Relaxed surfaces of Te5Co2Al2 (P63/mmc)

Miller indices refer to the conventional cell with roughly a = 4.0 Å, c = 32.4 Å. A slab's termination, or an adsorbate's site, needn't be the most stable one. Unless it was free, the lattice is the bulk crystal's, which may come from another functional.

A (0001) slab (4 Al, 4 Co and 10 Te atoms, net moment 4.9 μB), relaxed in r2SCAN+rVV10:
18
Lattice="4.0648 0 0 -2.0324 3.5202 0 0 0 43.4492" pbc="T T F"
Te 2.032 1.173 7.106
Al 0 2.347 8.36
Te 0 2.347 10.94
Co 0 0 12.202
Te 2.032 1.173 13.517
Co 0 0 14.831
Te 0 2.347 16.092
Al 0 2.347 18.672
Te 2.032 1.173 19.928
Te 0 2.347 23.521
Al 2.032 1.173 24.777
Te 2.032 1.173 27.357
Co 0 0 28.618
Te 0 2.347 29.932
Co 0 0 31.247
Te 2.032 1.173 32.509
Al 2.032 1.173 35.089
Te 0 2.347 36.344
